Relaxed crystal structures

LaNb3O9 (C2/m), relaxed in HSE06:
{"group": "C2/m", "cell": {"a": 16.632, "b": 5.516, "c": 9.702, "beta": 125.34}, "sites": [["La", "4i", 0.1698, 0, 0], ["Nb", "4i", 0.0889, 0, 0.2487], ["Nb", "4i", 0.2408, 0, 0.7292], ["Nb", "4i", 0.4292, 0, 0.2602], ["O", "2a", 0, 0, 0], ["O", "2d", 0, 0.5, 0.5], ["O", "4i", 0.1662, 0, 0.4951], ["O", "4i", 0.3242, 0, 0.0046], ["O", "8j", 0.0094, 0.2387, 0.7674], ["O", "8j", 0.164, 0.2429, 0.2302], ["O", "8j", 0.1737, 0.2484, 0.7682]]}
